Relaxed structures from a DFT study of BCl3 adsorbed on bare W(110)

They can include metastable forms and reference structures, such as a clean host or a free molecule. Learned potentials proposed many of the starting structures, and made any amorphous part.

A slab (BCl3W64), relaxed in r2SCAN+rVV10 with the first 32 atoms held:
68
Lattice="10.9511 0 0 -3.6504 10.3248 0 0 0 28" pbc="T T F"
W 0.913 1.291 5
W 3.65 1.291 5
W 6.388 1.291 5
W 9.126 1.291 5
W 0 3.872 5
W 2.738 3.872 5
W 5.476 3.872 5
W 8.213 3.872 5
W -0.913 6.453 5
W 1.825 6.453 5
W 4.563 6.453 5
W 7.301 6.453 5
W -1.825 9.034 5
W 0.913 9.034 5
W 3.65 9.034 5
W 6.388 9.034 5
W 0 0 7.235
W 2.738 0 7.235
W 5.476 0 7.235
W 8.213 0 7.235
W -0.913 2.581 7.235
W 1.825 2.581 7.235
W 4.563 2.581 7.235
W 7.301 2.581 7.235
W -1.825 5.162 7.235
W 0.913 5.162 7.235
W 3.65 5.162 7.235
W 6.388 5.162 7.235
W -2.738 7.744 7.235
W 0 7.744 7.235
W 2.738 7.744 7.235
W 5.476 7.744 7.235
W 0.914 1.288 9.479
W 3.651 1.291 9.47
W 6.385 1.294 9.473
W 9.125 1.291 9.483
W -0.005 3.871 9.473
W 2.725 3.88 9.483
W 5.467 3.878 9.473
W 8.209 3.873 9.473
W -0.903 6.447 9.482
W 1.837 6.445 9.494
W 4.551 6.462 9.483
W 7.3 6.452 9.47
W -1.824 9.034 9.472
W 0.921 9.027 9.482
W 3.649 9.038 9.473
W 6.391 9.033 9.479
W 0 0 11.647
W 5.475 0.02 11.622
W 8.214 0.012 11.627
W 1.821 2.547 11.614
W 4.561 2.567 11.62
W 7.291 2.587 11.638
W 10.027 2.576 11.627
W 6.4 5.169 11.62
W 9.106 5.156 11.621
W -2.735 7.747 11.64
W -0.032 7.766 11.611
W 5.506 7.758 11.614
W -0.915 10.321 11.64
W 0.886 5.14 11.733
W 3.643 5.167 11.702
W 2.75 7.776 11.733
B 2.48 5.987 13.604
Cl 3.918 4.967 14.277
Cl 0.87 5.267 14.274
Cl 2.632 7.745 14.274

A slab (BCl3W64), relaxed in r2SCAN+rVV10 with the first 32 atoms held:
68
Lattice="10.9511 0 0 -3.6504 10.3248 0 0 0 28" pbc="T T F"
W 0.913 1.291 5
W 3.65 1.291 5
W 6.388 1.291 5
W 9.126 1.291 5
W 0 3.872 5
W 2.738 3.872 5
W 5.476 3.872 5
W 8.213 3.872 5
W -0.913 6.453 5
W 1.825 6.453 5
W 4.563 6.453 5
W 7.301 6.453 5
W -1.825 9.034 5
W 0.913 9.034 5
W 3.65 9.034 5
W 6.388 9.034 5
W 0 0 7.235
W 2.738 0 7.235
W 5.476 0 7.235
W 8.213 0 7.235
W -0.913 2.581 7.235
W 1.825 2.581 7.235
W 4.563 2.581 7.235
W 7.301 2.581 7.235
W -1.825 5.162 7.235
W 0.913 5.162 7.235
W 3.65 5.162 7.235
W 6.388 5.162 7.235
W -2.738 7.744 7.235
W 0 7.744 7.235
W 2.738 7.744 7.235
W 5.476 7.744 7.235
W 9.116 1.276 9.447
W 0.914 1.285 9.491
W 3.638 1.302 9.496
W 6.375 1.298 9.482
W -0.009 3.866 9.465
W 2.737 3.875 9.501
W 5.482 3.878 9.463
W 8.214 3.867 9.481
W -0.906 6.446 9.487
W 7.312 6.442 9.476
W 1.838 6.464 9.464
W 4.565 6.457 9.484
W -1.824 9.021 9.464
W 0.909 9.041 9.483
W 3.646 9.048 9.466
W 6.39 9.027 9.478
W 8.216 0.004 11.621
W 10.001 2.527 11.643
W 7.268 2.579 11.637
W 6.409 5.158 11.628
W -2.725 7.726 11.636
W 5.5 7.743 11.625
W -0.056 7.805 11.636
W 1.87 10.274 11.639
W 7.294 10.305 11.631
W 2.724 -0.001 11.683
W 1.721 2.622 11.705
W 4.554 2.595 11.681
W -1.774 5.137 11.705
W 3.724 5.142 11.657
W 0.93 5.21 11.682
W 2.726 7.762 11.658
B -0.056 3.882 13.134
Cl 3.098 1.677 13.569
Cl 2.449 6.099 13.56
Cl -0.091 3.859 14.904

A slab (BCl3W64), relaxed in r2SCAN+rVV10 with the first 32 atoms held:
68
Lattice="10.9511 0 0 -3.6504 10.3248 0 0 0 28" pbc="T T F"
W 0.913 1.291 5
W 3.65 1.291 5
W 6.388 1.291 5
W 9.126 1.291 5
W 0 3.872 5
W 2.738 3.872 5
W 5.476 3.872 5
W 8.213 3.872 5
W -0.913 6.453 5
W 1.825 6.453 5
W 4.563 6.453 5
W 7.301 6.453 5
W -1.825 9.034 5
W 0.913 9.034 5
W 3.65 9.034 5
W 6.388 9.034 5
W 0 0 7.235
W 2.738 0 7.235
W 5.476 0 7.235
W 8.213 0 7.235
W -0.913 2.581 7.235
W 1.825 2.581 7.235
W 4.563 2.581 7.235
W 7.301 2.581 7.235
W -1.825 5.162 7.235
W 0.913 5.162 7.235
W 3.65 5.162 7.235
W 6.388 5.162 7.235
W -2.738 7.744 7.235
W 0 7.744 7.235
W 2.738 7.744 7.235
W 5.476 7.744 7.235
W 0.901 1.29 9.466
W 3.643 1.269 9.452
W 6.377 1.287 9.501
W 9.102 1.307 9.509
W -0.006 3.876 9.489
W 2.736 3.867 9.471
W 5.479 3.869 9.481
W 8.213 3.883 9.501
W 1.834 6.447 9.485
W -0.907 6.464 9.469
W 4.567 6.456 9.471
W 7.319 6.468 9.452
W -1.829 9.037 9.474
W 0.904 9.025 9.469
W 3.644 9.038 9.489
W 6.385 9.045 9.466
W 2.748 0.018 11.616
W 10.943 0.006 11.636
W 1.792 2.597 11.637
W 4.48 2.561 11.638
W 0.941 5.169 11.623
W 6.379 5.247 11.639
W 0 7.743 11.627
W 2.742 7.714 11.623
W 8.2 7.728 11.616
W 5.449 7.769 11.637
W 5.452 0.004 11.671
W -0.864 2.546 11.661
W 3.692 5.133 11.704
W 9.114 5.183 11.671
W 4.613 10.29 11.661
W 7.188 2.66 11.811
B 5.405 3.922 13.103
Cl 6.945 0.759 13.58
Cl 8.9 3.524 13.58
Cl 5.355 3.95 14.878

A slab (BCl3W64), relaxed in rev-vdW-DF2 with the first 32 atoms held:
68
Lattice="10.9873 0 0 -3.6624 10.3589 0 0 0 28.0924" pbc="T T F"
W 0.916 1.295 5.016
W 3.662 1.295 5.016
W 6.409 1.295 5.016
W 9.156 1.295 5.016
W 0 3.885 5.016
W 2.747 3.885 5.016
W 5.494 3.885 5.016
W 8.24 3.885 5.016
W -0.916 6.474 5.016
W 1.831 6.474 5.016
W 4.578 6.474 5.016
W 7.325 6.474 5.016
W -1.831 9.064 5.016
W 0.916 9.064 5.016
W 3.662 9.064 5.016
W 6.409 9.064 5.016
W 0 0 7.259
W 2.747 0 7.259
W 5.494 0 7.259
W 8.24 0 7.259
W -0.916 2.59 7.259
W 1.831 2.59 7.259
W 4.578 2.59 7.259
W 7.325 2.59 7.259
W -1.831 5.179 7.259
W 0.916 5.179 7.259
W 3.662 5.179 7.259
W 6.409 5.179 7.259
W -2.747 7.77 7.259
W 0 7.77 7.259
W 2.747 7.77 7.259
W 5.494 7.77 7.259
W 0.904 1.303 9.511
W 3.663 1.295 9.498
W 6.42 1.288 9.508
W 9.169 1.286 9.521
W -0.002 3.888 9.501
W 2.749 3.883 9.506
W 5.494 3.884 9.5
W 8.25 3.877 9.508
W -0.918 6.478 9.5
W 1.831 6.474 9.51
W 4.58 6.473 9.506
W 7.326 6.474 9.498
W -1.841 9.07 9.5
W 0.911 9.065 9.5
W 3.658 9.065 9.501
W 6.397 9.073 9.511
W 1.862 2.607 11.65
W 7.295 2.611 11.643
W 5.488 7.734 11.65
W 2.758 0.008 11.65
W 10.981 0.004 11.734
W 4.581 2.592 11.673
W -1.831 5.199 11.655
W 0.917 5.193 11.662
W 3.663 5.179 11.68
W 6.407 5.176 11.673
W -0.008 7.775 11.67
W 2.734 7.763 11.662
W 8.236 7.755 11.65
W 1.812 10.352 11.655
W -0.904 2.621 11.761
W 4.552 10.337 11.76
B 9.821 0.825 13.64
Cl 8.208 0.097 14.312
Cl 9.969 2.588 14.313
Cl -3.386 10.163 14.319

A slab (BCl3W64), relaxed in vdW-DF2 with the first 32 atoms held:
68
Lattice="11.2424 0 0 -3.7475 10.5994 0 0 0 28.7448" pbc="T T F"
W 0.937 1.325 5.133
W 3.747 1.325 5.133
W 6.558 1.325 5.133
W 9.369 1.325 5.133
W 0 3.975 5.133
W 2.811 3.975 5.133
W 5.622 3.975 5.133
W 8.431 3.975 5.133
W -0.937 6.625 5.133
W 1.873 6.625 5.133
W 4.684 6.625 5.133
W 7.495 6.625 5.133
W -1.874 9.274 5.133
W 0.937 9.274 5.133
W 3.747 9.274 5.133
W 6.558 9.274 5.133
W 0 0 7.428
W 2.811 0 7.428
W 5.622 0 7.428
W 8.431 0 7.428
W -0.937 2.65 7.428
W 1.873 2.65 7.428
W 4.684 2.65 7.428
W 7.495 2.65 7.428
W -1.874 5.299 7.428
W 0.937 5.299 7.428
W 3.747 5.299 7.428
W 6.558 5.299 7.428
W -2.811 7.95 7.428
W 0 7.95 7.428
W 2.811 7.95 7.428
W 5.622 7.95 7.428
W 0.923 1.332 9.738
W 3.746 1.325 9.722
W 6.569 1.318 9.732
W -0.004 3.977 9.729
W 2.813 3.974 9.73
W 5.621 3.974 9.724
W 8.442 3.967 9.732
W -0.939 6.628 9.724
W 1.874 6.624 9.734
W 4.686 6.624 9.73
W 7.496 6.625 9.722
W -1.884 9.282 9.723
W 0.933 9.275 9.724
W 3.744 9.277 9.729
W 6.547 9.286 9.738
W 9.382 1.315 9.751
W 2.816 0.013 11.921
W 1.91 2.671 11.923
W 4.688 2.652 11.948
W 7.463 2.672 11.917
W -1.87 5.319 11.928
W 0.939 5.318 11.939
W 6.556 5.295 11.948
W 2.794 7.941 11.939
W 5.613 7.909 11.923
W 8.422 7.939 11.921
W -0.011 7.957 11.944
W 1.856 10.59 11.928
W 11.224 0.012 12.02
W -0.925 2.691 12.037
W 3.747 5.3 11.956
W 4.649 10.573 12.036
B 10.137 0.782 14.047
Cl 8.478 0.07 14.699
Cl 10.254 2.583 14.7
Cl -3.417 10.366 14.768

A slab (BCl3W64), relaxed in rev-vdW-DF2 with the first 32 atoms held:
68
Lattice="10.9873 0 0 -3.6624 10.3589 0 0 0 28.0924" pbc="T T F"
W 0.916 1.295 5.016
W 3.662 1.295 5.016
W 6.409 1.295 5.016
W 9.156 1.295 5.016
W 0 3.885 5.016
W 2.747 3.885 5.016
W 5.494 3.885 5.016
W 8.24 3.885 5.016
W -0.916 6.474 5.016
W 1.831 6.474 5.016
W 4.578 6.474 5.016
W 7.325 6.474 5.016
W -1.831 9.064 5.016
W 0.916 9.064 5.016
W 3.662 9.064 5.016
W 6.409 9.064 5.016
W 0 0 7.259
W 2.747 0 7.259
W 5.494 0 7.259
W 8.24 0 7.259
W -0.916 2.59 7.259
W 1.831 2.59 7.259
W 4.578 2.59 7.259
W 7.325 2.59 7.259
W -1.831 5.179 7.259
W 0.916 5.179 7.259
W 3.662 5.179 7.259
W 6.409 5.179 7.259
W -2.747 7.77 7.259
W 0 7.77 7.259
W 2.747 7.77 7.259
W 5.494 7.77 7.259
W 0.904 1.295 9.495
W 3.655 1.272 9.476
W 6.399 1.291 9.528
W 9.132 1.312 9.535
W -0.007 3.889 9.516
W 2.745 3.88 9.501
W 5.497 3.882 9.508
W 8.24 3.895 9.528
W -0.91 6.486 9.497
W 1.841 6.468 9.514
W 4.582 6.478 9.501
W 7.344 6.489 9.476
W -1.835 9.067 9.502
W 0.907 9.055 9.498
W 3.656 9.069 9.516
W 6.405 9.075 9.495
W 2.757 0.019 11.649
W 8.226 7.753 11.649
W 5.468 0.008 11.703
W 10.981 0.005 11.669
W -0.862 2.55 11.691
W 1.801 2.608 11.671
W 4.495 2.57 11.67
W 0.946 5.189 11.658
W 3.703 5.15 11.738
W 9.14 5.201 11.703
W 6.4 5.265 11.67
W 2.748 7.738 11.658
W -0.001 7.77 11.661
W 5.467 7.791 11.671
W 4.633 10.322 11.691
W 7.208 2.672 11.837
B 5.425 3.934 13.143
Cl 6.975 0.755 13.62
Cl 8.938 3.531 13.62
Cl 5.383 3.965 14.924

A slab (BCl3W64), relaxed in vdW-DF2 with the first 32 atoms held:
68
Lattice="11.2424 0 0 -3.7475 10.5994 0 0 0 28.7448" pbc="T T F"
W 0.937 1.325 5.133
W 3.747 1.325 5.133
W 6.558 1.325 5.133
W 9.369 1.325 5.133
W 0 3.975 5.133
W 2.811 3.975 5.133
W 5.622 3.975 5.133
W 8.431 3.975 5.133
W -0.937 6.625 5.133
W 1.873 6.625 5.133
W 4.684 6.625 5.133
W 7.495 6.625 5.133
W -1.874 9.274 5.133
W 0.937 9.274 5.133
W 3.747 9.274 5.133
W 6.558 9.274 5.133
W 0 0 7.428
W 2.811 0 7.428
W 5.622 0 7.428
W 8.431 0 7.428
W -0.937 2.65 7.428
W 1.873 2.65 7.428
W 4.684 2.65 7.428
W 7.495 2.65 7.428
W -1.874 5.299 7.428
W 0.937 5.299 7.428
W 3.747 5.299 7.428
W 6.558 5.299 7.428
W -2.811 7.95 7.428
W 0 7.95 7.428
W 2.811 7.95 7.428
W 5.622 7.95 7.428
W 0.924 1.325 9.717
W 3.739 1.3 9.698
W -0.008 3.978 9.742
W 2.81 3.967 9.723
W 5.624 3.973 9.729
W -0.931 6.635 9.723
W 1.884 6.617 9.737
W 4.691 6.627 9.723
W 7.516 6.641 9.698
W -1.878 9.278 9.725
W 0.929 9.265 9.723
W 3.742 9.28 9.742
W 6.553 9.287 9.717
W 6.547 1.322 9.76
W 9.346 1.341 9.763
W 8.431 3.986 9.76
W 2.822 0.02 11.922
W 11.232 0.007 11.941
W 1.844 2.667 11.941
W 0.975 5.313 11.929
W 0.001 7.949 11.935
W 2.81 7.909 11.929
W 8.417 7.932 11.922
W 5.596 7.972 11.941
W 5.582 -0.001 11.98
W -0.873 2.61 11.97
W 4.606 2.631 11.952
W -1.886 5.337 11.98
W 3.787 5.272 12.004
W 6.55 5.38 11.952
W 4.743 10.553 11.97
W 7.367 2.74 12.093
B 5.546 4.028 13.43
Cl 7.152 0.705 14.001
Cl 9.214 3.621 14.001
Cl 5.492 4.067 15.229
